Relaxed structures from a DFT study of trimethyl(pyrrolidino)silane adsorbed on bare α-MoO3(010)

They can include metastable forms and reference structures, such as a clean host or a free molecule. Learned potentials proposed many of the starting structures, and made any amorphous part.

A slab (C7H17Mo18NO54Si), relaxed in r2SCAN+rVV10 with the first 27 atoms held:
98
Lattice="11.0355 0 0 0 11.7096 0 0 0 30" pbc="T T F"
O 2.753 3.767 5
O 6.432 3.767 5
O 10.111 3.767 5
O 2.753 7.671 5
O 6.432 7.671 5
O 10.111 7.671 5
O 2.753 11.574 5
O 6.432 11.574 5
O 10.111 11.574 5
Mo 2.754 3.602 6.657
Mo 6.432 3.602 6.657
Mo 10.111 3.602 6.657
Mo 2.754 7.505 6.657
Mo 6.432 7.505 6.657
Mo 10.111 7.505 6.657
Mo 2.754 11.409 6.657
Mo 6.432 11.409 6.657
Mo 10.111 11.409 6.657
O 2.754 1.868 6.876
O 6.432 1.868 6.876
O 10.111 1.868 6.876
O 2.754 5.771 6.876
O 6.432 5.771 6.876
O 10.111 5.771 6.876
O 2.754 9.674 6.876
O 6.432 9.674 6.876
O 10.111 9.674 6.876
O 0.914 3.902 7.197
O 4.593 3.897 7.192
O 8.272 3.898 7.196
O 0.913 7.799 7.199
O 4.593 7.799 7.195
O 8.271 7.799 7.198
O 0.914 11.705 7.192
O 4.594 11.704 7.193
O 8.272 11.703 7.196
O 2.754 -0.001 9.014
O 6.434 -0.001 9.032
O 10.114 0.003 9.026
O 2.755 3.907 9.016
O 6.43 3.906 9.027
O 10.112 3.905 9.032
O 2.748 7.808 9.022
O 6.433 7.808 9.034
O 10.111 7.803 9.029
O 0.915 2.023 9.322
O 8.271 2.018 9.346
O 0.905 9.837 9.34
O 4.591 9.824 9.348
O 4.592 2.017 9.355
O 0.914 5.924 9.384
O 4.59 5.925 9.354
O 8.274 5.922 9.365
O 8.278 9.827 9.354
Mo 0.92 0.285 9.552
Mo 4.594 0.272 9.568
Mo 8.274 0.276 9.568
Mo 0.918 4.177 9.562
Mo 4.591 4.179 9.569
Mo 8.269 4.176 9.569
Mo 0.912 8.095 9.556
Mo 4.589 8.079 9.569
Mo 8.269 8.083 9.569
O 0.943 0.141 11.218
O 4.58 0.111 11.23
O 8.281 0.122 11.232
O 0.943 3.975 11.221
O 4.582 4.024 11.231
O 8.259 4.006 11.23
O 4.572 7.928 11.233
O 8.261 7.932 11.236
O 0.932 7.956 11.225
H 10.192 5.92 12.307
H 2.366 6.278 12.444
H 10.553 10.177 12.453
H 1.996 9.035 13.152
H 10.391 4.482 13.306
C 10.259 5.565 13.338
H 9.48 8.192 13.304
C 2.309 5.987 13.493
C 10.428 10.164 13.539
H 2.502 4.913 13.551
H 9.301 5.768 13.821
H 9.642 10.873 13.794
H 1.287 11.257 13.758
H 3.117 6.497 14.024
C 10.118 8.743 13.999
N 0.386 8.107 14.131
C 1.446 9.103 14.105
Si 0.642 6.374 14.229
C 0.729 10.446 14.222
H 2.177 8.927 14.902
H 9.598 8.756 14.972
H 0.568 10.693 15.275
C 0.63 5.871 16.034
H 0.78 4.793 16.128
H 10.714 6.12 16.509
H 1.427 6.369 16.59

A slab (C7H17Mo18NO54Si), relaxed in r2SCAN+rVV10 with the first 27 atoms held:
98
Lattice="11.0355 0 0 0 11.7096 0 0 0 30" pbc="T T F"
O 2.753 3.767 5
O 6.432 3.767 5
O 10.111 3.767 5
O 2.753 7.671 5
O 6.432 7.671 5
O 10.111 7.671 5
O 2.753 11.574 5
O 6.432 11.574 5
O 10.111 11.574 5
Mo 2.754 3.602 6.657
Mo 6.432 3.602 6.657
Mo 10.111 3.602 6.657
Mo 2.754 7.505 6.657
Mo 6.432 7.505 6.657
Mo 10.111 7.505 6.657
Mo 2.754 11.409 6.657
Mo 6.432 11.409 6.657
Mo 10.111 11.409 6.657
O 2.754 1.868 6.876
O 6.432 1.868 6.876
O 10.111 1.868 6.876
O 2.754 5.771 6.876
O 6.432 5.771 6.876
O 10.111 5.771 6.876
O 2.754 9.674 6.876
O 6.432 9.674 6.876
O 10.111 9.674 6.876
O 0.915 3.897 7.194
O 4.593 3.898 7.198
O 8.27 3.9 7.2
O 0.915 7.8 7.194
O 4.594 7.799 7.197
O 8.271 7.797 7.195
O 0.916 11.704 7.193
O 4.593 11.705 7.195
O 8.271 11.708 7.192
O 2.755 0.004 9.034
O 6.434 0 9.025
O 10.114 0.002 9.014
O 2.753 3.906 9.035
O 6.432 3.905 9.026
O 10.106 3.904 9.014
O 2.753 7.806 9.028
O 6.435 7.81 9.035
O 10.11 7.806 9.022
O 0.912 2.022 9.348
O 8.272 2.016 9.346
O 4.593 9.828 9.349
O 8.276 9.834 9.312
O 4.596 2.021 9.354
O 0.91 5.921 9.354
O 4.598 5.923 9.363
O 8.272 5.93 9.387
O 0.913 9.826 9.355
Mo 0.915 0.277 9.568
Mo 4.596 0.276 9.57
Mo 8.276 0.274 9.553
Mo 0.91 4.176 9.569
Mo 4.591 4.178 9.57
Mo 8.27 4.182 9.554
Mo 0.914 8.081 9.57
Mo 4.591 8.085 9.571
Mo 8.274 8.097 9.561
O 0.9 0.127 11.23
O 4.605 0.121 11.233
O 8.29 0.099 11.217
O 0.891 4.017 11.231
O 4.592 4.018 11.236
O 8.294 3.983 11.217
O 0.91 7.923 11.232
O 4.581 7.936 11.233
O 8.289 7.983 11.227
H 9.714 5.776 12.344
H 6.929 1.871 12.44
H 6.518 6.171 12.422
H 9.423 2.975 13.143
H 5.882 3.862 13.3
C 9.74 6.02 13.407
H 6.796 7.573 13.447
C 6.805 1.878 13.526
C 6.654 6.491 13.458
H 9.971 7.084 13.495
H 8.685 0.759 13.737
H 6.01 1.178 13.779
H 10.565 5.463 13.857
C 6.514 3.301 13.992
H 5.727 6.282 13.996
C 8.873 2.909 14.096
N 7.825 3.919 14.127
C 8.138 1.575 14.206
Si 8.116 5.646 14.239
H 9.606 3.073 14.894
H 5.994 3.291 14.965
H 7.975 1.325 15.259
C 8.234 6.114 16.05
H 8.414 7.188 16.152
H 9.056 5.59 16.542
H 7.312 5.876 16.583

A slab (C7H17Mo18NO54Si), relaxed in r2SCAN+rVV10 with the first 27 atoms held:
98
Lattice="11.0355 0 0 0 11.7096 0 0 0 30" pbc="T T F"
O 2.753 3.767 5
O 6.432 3.767 5
O 10.111 3.767 5
O 2.753 7.671 5
O 6.432 7.671 5
O 10.111 7.671 5
O 2.753 11.574 5
O 6.432 11.574 5
O 10.111 11.574 5
Mo 2.754 3.602 6.657
Mo 6.432 3.602 6.657
Mo 10.111 3.602 6.657
Mo 2.754 7.505 6.657
Mo 6.432 7.505 6.657
Mo 10.111 7.505 6.657
Mo 2.754 11.409 6.657
Mo 6.432 11.409 6.657
Mo 10.111 11.409 6.657
O 2.754 1.868 6.876
O 6.432 1.868 6.876
O 10.111 1.868 6.876
O 2.754 5.771 6.876
O 6.432 5.771 6.876
O 10.111 5.771 6.876
O 2.754 9.674 6.876
O 6.432 9.674 6.876
O 10.111 9.674 6.876
O 0.914 3.897 7.197
O 4.593 3.896 7.194
O 8.272 3.898 7.197
O 0.913 7.799 7.193
O 4.594 7.802 7.194
O 8.271 7.8 7.199
O 0.916 11.705 7.195
O 4.593 11.705 7.197
O 8.271 11.704 7.194
O 2.758 0.001 9.032
O 6.433 0.005 9.027
O 10.11 0.001 9.023
O 2.755 3.905 9.034
O 6.432 3.904 9.024
O 10.11 3.905 9.031
O 2.755 7.808 9.01
O 6.429 7.802 9.023
O 10.109 7.808 9.031
O 8.271 2.021 9.348
O 4.593 5.925 9.338
O 0.914 9.827 9.336
O 8.262 9.83 9.346
O 0.915 2.018 9.358
O 4.594 2.023 9.367
O 0.914 5.926 9.359
O 8.271 5.922 9.361
O 4.602 9.828 9.35
Mo 0.916 0.273 9.568
Mo 4.596 0.279 9.572
Mo 8.275 0.279 9.564
Mo 0.914 4.18 9.574
Mo 4.594 4.184 9.571
Mo 8.27 4.177 9.566
Mo 0.917 8.084 9.562
Mo 4.588 8.085 9.552
Mo 8.269 8.086 9.555
O 0.908 0.107 11.229
O 4.604 0.107 11.234
O 8.284 0.119 11.228
O 0.913 4.023 11.236
O 4.607 4.046 11.235
O 8.264 4.012 11.23
O 0.941 7.944 11.226
O 4.551 7.917 11.218
O 8.268 7.932 11.221
H 9.613 6.017 12.292
H 6.809 9.728 12.383
H 5.884 7.183 13.005
C 9.994 6.221 13.293
H 10.576 7.144 13.252
H 8.905 9.104 13.382
H 4.71 9.21 13.531
C 6.823 9.814 13.472
H 7.008 4.694 13.565
H 10.678 5.411 13.562
H 6.84 10.874 13.722
C 6.12 7.607 13.994
C 8.025 9.055 14.031
C 5.643 9.054 14.07
N 7.563 7.681 14.182
C 7.548 4.792 14.508
Si 8.611 6.318 14.538
H 8.177 3.904 14.61
H 5.657 6.949 14.736
H 8.322 9.463 15.01
H 5.495 9.343 15.115
H 6.82 4.777 15.323
C 9.352 6.601 16.233
H 9.941 7.521 16.256
H 10.019 5.778 16.5
H 8.58 6.675 17.002

A slab (C7H17Mo18NO54Si), relaxed in r2SCAN+rVV10 with the first 27 atoms held:
98
Lattice="11.0355 0 0 0 11.7096 0 0 0 30" pbc="T T F"
O 2.753 3.767 5
O 6.432 3.767 5
O 10.111 3.767 5
O 2.753 7.671 5
O 6.432 7.671 5
O 10.111 7.671 5
O 2.753 11.574 5
O 6.432 11.574 5
O 10.111 11.574 5
Mo 2.754 3.602 6.657
Mo 6.432 3.602 6.657
Mo 10.111 3.602 6.657
Mo 2.754 7.505 6.657
Mo 6.432 7.505 6.657
Mo 10.111 7.505 6.657
Mo 2.754 11.409 6.657
Mo 6.432 11.409 6.657
Mo 10.111 11.409 6.657
O 2.754 1.868 6.876
O 6.432 1.868 6.876
O 10.111 1.868 6.876
O 2.754 5.771 6.876
O 6.432 5.771 6.876
O 10.111 5.771 6.876
O 2.754 9.674 6.876
O 6.432 9.674 6.876
O 10.111 9.674 6.876
O 0.914 3.898 7.192
O 4.593 3.902 7.195
O 8.273 3.897 7.193
O 0.915 7.803 7.201
O 4.592 7.8 7.201
O 8.271 7.799 7.194
O 0.916 11.702 7.199
O 4.591 11.699 7.195
O 8.272 11.704 7.192
O 2.753 0 9.047
O 10.111 0.002 9.021
O 2.753 3.905 9.015
O 6.435 3.907 9.017
O 10.114 3.903 9.034
O 2.755 7.806 9.03
O 6.427 7.807 9.033
O 10.111 7.809 9.021
O 6.433 11.707 9.018
O 0.917 2.028 9.344
O 4.591 2.022 9.305
O 0.916 5.922 9.33
O 8.272 5.924 9.349
O 8.271 9.824 9.349
O 8.27 2.02 9.354
O 4.59 5.918 9.369
O 0.919 9.828 9.379
O 4.59 9.827 9.387
Mo 4.596 4.171 9.55
Mo 0.909 0.286 9.571
Mo 4.598 0.286 9.564
Mo 8.27 0.275 9.566
Mo 0.919 4.183 9.565
Mo 8.273 4.179 9.569
Mo 0.912 8.081 9.554
Mo 4.593 8.081 9.58
Mo 8.271 8.08 9.568
O 0.87 0.148 11.234
O 8.269 0.114 11.227
O 4.639 0.179 11.23
O 0.94 4.045 11.232
O 4.598 3.972 11.21
O 8.261 4.029 11.231
O 0.908 7.884 11.217
O 4.601 7.904 11.245
O 8.277 7.926 11.231
H 2.503 9.761 12.107
H 2.45 6.242 12.447
H 5.057 5.67 12.956
H 3.978 10.07 13.027
C 2.889 10.057 13.083
H 3.208 4.122 13.342
H 2.55 11.077 13.279
C 2.421 6.153 13.547
H 0.074 8.31 13.525
H 1.368 6.065 13.824
C 3.296 4.988 13.996
C 4.686 5.62 13.982
H 5.1 7.777 14.062
N 3.034 7.316 14.169
Si 2.316 8.894 14.424
C 4.427 7.033 14.505
C 0.466 8.709 14.461
H 5.42 5.082 14.581
H 0.004 9.687 14.617
H 3.019 4.69 15.012
H 0.145 8.056 15.276
H 4.564 7.089 15.595
H 4.045 9.648 16.049
C 2.961 9.515 16.064
H 2.517 10.487 16.293
H 2.714 8.832 16.88

A slab (C7H17Mo18NO54Si), relaxed in r2SCAN+rVV10 with the first 27 atoms held:
98
Lattice="11.0355 0 0 0 11.7096 0 0 0 30" pbc="T T F"
O 2.753 3.767 5
O 6.432 3.767 5
O 10.111 3.767 5
O 2.753 7.671 5
O 6.432 7.671 5
O 10.111 7.671 5
O 2.753 11.574 5
O 6.432 11.574 5
O 10.111 11.574 5
Mo 2.754 3.602 6.657
Mo 6.432 3.602 6.657
Mo 10.111 3.602 6.657
Mo 2.754 7.505 6.657
Mo 6.432 7.505 6.657
Mo 10.111 7.505 6.657
Mo 2.754 11.409 6.657
Mo 6.432 11.409 6.657
Mo 10.111 11.409 6.657
O 2.754 1.868 6.876
O 6.432 1.868 6.876
O 10.111 1.868 6.876
O 2.754 5.771 6.876
O 6.432 5.771 6.876
O 10.111 5.771 6.876
O 2.754 9.674 6.876
O 6.432 9.674 6.876
O 10.111 9.674 6.876
O 0.913 3.89 7.189
O 4.595 3.889 7.19
O 8.272 3.884 7.206
O 0.914 7.796 7.192
O 4.594 7.796 7.193
O 8.271 7.805 7.19
O 0.906 11.691 7.176
O 4.601 11.691 7.176
O 8.271 0.01 7.282
O 2.752 0.035 9.046
O 6.466 3.913 8.994
O 10.079 3.912 8.993
O 2.753 7.832 9.045
O 6.448 7.847 9.014
O 10.096 7.846 9.011
O 6.447 11.697 8.975
O 10.097 11.698 8.975
O 2.753 3.925 9.056
O 0.887 2.001 9.343
O 4.619 1.999 9.344
Mo 8.271 0.206 9.415
O 0.89 5.885 9.394
O 4.616 5.882 9.396
O 8.273 5.948 9.373
O 0.905 9.818 9.39
O 4.602 9.816 9.393
O 8.273 9.84 9.395
O 8.273 1.945 9.467
Mo 8.272 4.196 9.536
Mo 0.917 0.208 9.578
Mo 4.591 0.202 9.579
Mo 0.91 4.097 9.586
Mo 4.599 4.09 9.588
Mo 0.913 8.021 9.589
Mo 4.595 8.014 9.591
Mo 8.272 8.053 9.572
O 8.272 3.996 11.211
O 8.264 0.013 11.291
O 0.867 0.133 11.254
O 4.641 0.132 11.255
O 4.653 3.947 11.257
O 0.858 3.952 11.255
O 0.881 7.907 11.259
O 4.626 7.903 11.261
O 8.272 7.929 11.251
H 6.987 1.881 12.362
H 9.508 1.894 12.401
H 6.614 9.33 12.498
H 9.914 9.348 12.527
Si 8.254 11.078 12.772
H 5.808 10.796 13.034
H 10.701 10.83 13.044
C 6.699 10.184 13.176
C 9.818 10.209 13.194
C 7.059 1.858 13.449
H 7.045 4.006 13.353
H 9.407 4.016 13.398
C 9.404 1.867 13.486
N 8.23 0.959 13.792
H 6.144 1.432 13.855
H 10.31 1.448 13.919
C 7.444 3.23 14.002
C 8.991 3.235 14.029
H 6.712 9.779 14.19
H 9.81 9.816 14.213
H 7.029 3.383 14.999
H 9.369 3.387 15.041
C 8.208 0.627 15.242
H 7.317 0.04 15.458
H 9.098 0.054 15.49
H 8.189 1.541 15.831

A slab (C7H17Mo18NO54Si), relaxed in r2SCAN+rVV10 with the first 27 atoms held:
98
Lattice="11.0355 0 0 0 11.7096 0 0 0 30" pbc="T T F"
O 2.753 3.767 5
O 6.432 3.767 5
O 10.111 3.767 5
O 2.753 7.671 5
O 6.432 7.671 5
O 10.111 7.671 5
O 2.753 11.574 5
O 6.432 11.574 5
O 10.111 11.574 5
Mo 2.754 3.602 6.657
Mo 6.432 3.602 6.657
Mo 10.111 3.602 6.657
Mo 2.754 7.505 6.657
Mo 6.432 7.505 6.657
Mo 10.111 7.505 6.657
Mo 2.754 11.409 6.657
Mo 6.432 11.409 6.657
Mo 10.111 11.409 6.657
O 2.754 1.868 6.876
O 6.432 1.868 6.876
O 10.111 1.868 6.876
O 2.754 5.771 6.876
O 6.432 5.771 6.876
O 10.111 5.771 6.876
O 2.754 9.674 6.876
O 6.432 9.674 6.876
O 10.111 9.674 6.876
O 0.914 3.884 7.205
O 4.59 3.887 7.189
O 8.274 3.894 7.188
O 0.915 7.803 7.192
O 4.592 7.794 7.195
O 8.273 7.798 7.191
O 4.585 11.689 7.168
O 8.284 11.694 7.183
O 0.91 0.011 7.284
O 6.432 0.03 9.007
O 2.716 3.913 9.017
O 6.443 3.928 9.035
O 10.135 3.909 9.002
O 2.734 7.843 9.027
O 6.446 7.833 9.044
O 10.121 7.839 9.011
O 2.745 11.697 8.956
O 10.123 11.696 9.012
O 4.577 1.992 9.345
O 8.301 2.007 9.33
Mo 0.927 0.21 9.418
O 0.902 5.943 9.395
O 4.577 5.878 9.4
O 8.302 5.905 9.4
O 0.902 9.835 9.386
O 4.587 9.806 9.389
O 8.288 9.827 9.372
Mo 8.251 0.233 9.547
O 0.9 1.947 9.462
Mo 4.592 0.183 9.567
Mo 4.588 4.074 9.591
Mo 8.272 4.128 9.576
Mo 0.91 4.19 9.566
Mo 4.593 7.994 9.597
Mo 8.275 8.045 9.586
Mo 0.916 8.054 9.579
O 4.544 0.109 11.246
O 8.209 0.129 11.228
O 0.906 3.987 11.236
O 8.289 3.955 11.242
O 4.573 3.938 11.257
O 0.915 7.935 11.258
O 4.579 7.903 11.267
O 8.303 7.944 11.261
O 1.092 11.708 11.281
H 9.834 10.51 11.973
H 10.179 1.248 12.43
H 3.45 10.099 12.537
H 10.896 9.387 12.837
Si 1.581 11.585 12.816
H 2.053 9.144 13.001
C 10.183 10.203 12.953
H 3.307 1.537 13.068
H 1.735 2.326 13.064
C 2.574 10.083 13.191
C 2.281 1.459 13.441
C 10.143 0.918 13.465
H 8.14 10.344 13.646
N 10.923 11.357 13.608
H 9.103 0.75 13.736
H 8.878 8.777 13.896
C 9.067 9.847 13.93
H 10.586 1.675 14.109
H 2.945 10.094 14.219
H 2.321 1.503 14.532
C 10.954 10.924 15.044
H 0.692 10.16 15.129
C 9.568 10.328 15.313
H 0.184 0.062 15.675
H 8.899 11.077 15.735
H 9.643 9.516 16.035

A slab (C7H17Mo18NO54Si), relaxed in r2SCAN+rVV10 with the first 27 atoms held:
98
Lattice="11.0355 0 0 0 11.7096 0 0 0 30" pbc="T T F"
O 2.753 3.767 5
O 6.432 3.767 5
O 10.111 3.767 5
O 2.753 7.671 5
O 6.432 7.671 5
O 10.111 7.671 5
O 2.753 11.574 5
O 6.432 11.574 5
O 10.111 11.574 5
Mo 2.754 3.602 6.657
Mo 6.432 3.602 6.657
Mo 10.111 3.602 6.657
Mo 2.754 7.505 6.657
Mo 6.432 7.505 6.657
Mo 10.111 7.505 6.657
Mo 2.754 11.409 6.657
Mo 6.432 11.409 6.657
Mo 10.111 11.409 6.657
O 2.754 1.868 6.876
O 6.432 1.868 6.876
O 10.111 1.868 6.876
O 2.754 5.771 6.876
O 6.432 5.771 6.876
O 10.111 5.771 6.876
O 2.754 9.674 6.876
O 6.432 9.674 6.876
O 10.111 9.674 6.876
O 0.914 3.901 7.197
O 4.593 3.896 7.193
O 8.272 3.897 7.196
O 0.914 7.799 7.2
O 4.593 7.797 7.197
O 8.271 7.798 7.198
O 0.914 11.704 7.193
O 4.595 11.703 7.194
O 8.272 11.702 7.197
O 2.753 0.003 9.01
O 6.435 0.002 9.033
O 10.115 0.006 9.023
O 2.754 3.91 9.014
O 6.432 3.911 9.029
O 10.113 3.908 9.027
O 2.744 7.811 9.023
O 6.434 7.811 9.039
O 10.111 7.808 9.015
O 0.915 2.021 9.323
O 0.905 9.833 9.344
O 4.592 2.012 9.361
O 8.273 2.015 9.357
O 0.913 5.921 9.384
O 4.589 5.921 9.362
O 8.277 5.92 9.365
O 4.589 9.818 9.352
O 8.279 9.821 9.359
Mo 0.922 0.28 9.549
Mo 0.909 8.087 9.549
Mo 4.595 0.261 9.57
Mo 8.275 0.268 9.57
Mo 0.919 4.169 9.56
Mo 4.592 4.168 9.573
Mo 8.271 4.169 9.571
Mo 4.588 8.068 9.574
Mo 8.27 8.073 9.569
O 0.948 0.137 11.218
O 4.575 0.103 11.233
O 8.287 0.112 11.235
O 0.943 3.972 11.222
O 4.58 4.018 11.236
O 8.268 4.01 11.235
O 0.905 7.945 11.222
O 4.565 7.928 11.24
O 8.282 7.922 11.238
H 10.203 5.886 12.327
H 2.386 6.254 12.318
H 10.6 10.19 12.424
H 2.045 9.043 13.1
H 9.576 8.159 13.224
H 10.447 4.46 13.326
H 2.599 4.915 13.442
C 10.319 5.543 13.358
C 2.384 5.984 13.374
C 10.48 10.15 13.509
H 1.327 11.259 13.73
H 9.683 10.84 13.783
H 9.388 5.754 13.887
H 3.204 6.519 13.858
C 10.191 8.715 13.935
N 0.465 8.098 14.082
C 1.511 9.107 14.061
Si 0.746 6.345 14.171
C 0.779 10.441 14.193
H 2.251 8.916 14.845
H 9.665 8.687 14.904
H 0.622 10.677 15.25
C 0.812 5.912 15.991
H 0.981 4.838 16.109
H 10.914 6.162 16.497
H 1.627 6.435 16.496

A slab (C7H17Mo18NO54Si), relaxed in r2SCAN+rVV10 with the first 27 atoms held:
98
Lattice="11.0355 0 0 0 11.7096 0 0 0 30" pbc="T T F"
O 2.753 3.767 5
O 6.432 3.767 5
O 10.111 3.767 5
O 2.753 7.671 5
O 6.432 7.671 5
O 10.111 7.671 5
O 2.753 11.574 5
O 6.432 11.574 5
O 10.111 11.574 5
Mo 2.754 3.602 6.657
Mo 6.432 3.602 6.657
Mo 10.111 3.602 6.657
Mo 2.754 7.505 6.657
Mo 6.432 7.505 6.657
Mo 10.111 7.505 6.657
Mo 2.754 11.409 6.657
Mo 6.432 11.409 6.657
Mo 10.111 11.409 6.657
O 2.754 1.868 6.876
O 6.432 1.868 6.876
O 10.111 1.868 6.876
O 2.754 5.771 6.876
O 6.432 5.771 6.876
O 10.111 5.771 6.876
O 2.754 9.674 6.876
O 6.432 9.674 6.876
O 10.111 9.674 6.876
O 0.914 3.896 7.196
O 4.592 3.897 7.198
O 8.271 3.899 7.201
O 0.915 7.798 7.194
O 4.594 7.798 7.197
O 8.271 7.796 7.196
O 0.916 11.703 7.193
O 4.593 11.704 7.196
O 8.271 11.707 7.193
O 2.756 0.008 9.035
O 6.435 0.003 9.023
O 10.113 0.005 9.011
O 2.754 3.909 9.039
O 6.432 3.909 9.015
O 10.102 3.908 9.017
O 2.753 7.809 9.029
O 6.436 7.812 9.031
O 10.11 7.808 9.018
O 8.275 9.831 9.319
O 0.911 2.018 9.352
O 4.598 2.018 9.357
O 8.27 2.014 9.351
O 0.909 5.914 9.361
O 4.599 5.918 9.365
O 8.27 5.925 9.384
O 0.913 9.821 9.361
O 4.594 9.825 9.357
Mo 8.266 4.174 9.549
Mo 0.916 0.267 9.57
Mo 4.597 0.267 9.573
Mo 8.277 0.266 9.552
Mo 0.909 4.164 9.572
Mo 4.591 4.168 9.57
Mo 0.914 8.071 9.572
Mo 4.592 8.076 9.572
Mo 8.275 8.09 9.558
O 0.896 0.123 11.235
O 4.611 0.121 11.239
O 8.296 0.093 11.218
O 0.883 4.01 11.238
O 4.607 4.013 11.239
O 8.268 3.983 11.219
O 0.905 7.916 11.235
O 4.587 7.926 11.236
O 8.293 7.971 11.227
H 9.733 5.752 12.308
H 6.942 1.796 12.42
H 6.528 6.129 12.371
H 9.424 2.932 13.11
H 5.917 3.823 13.223
C 9.755 5.992 13.371
C 6.657 6.446 13.408
H 6.784 7.53 13.398
C 6.818 1.83 13.504
H 9.986 7.056 13.462
H 8.697 0.716 13.729
H 6.019 1.14 13.772
H 10.577 5.434 13.825
C 6.53 3.264 13.933
H 5.731 6.225 13.944
C 8.884 2.868 14.067
N 7.84 3.878 14.085
C 8.149 1.535 14.193
Si 8.127 5.629 14.189
H 9.62 3.055 14.857
H 6.002 3.29 14.901
H 7.988 1.295 15.248
C 8.225 6.041 16.013
H 8.398 7.113 16.141
H 9.046 5.511 16.5
H 7.298 5.787 16.531
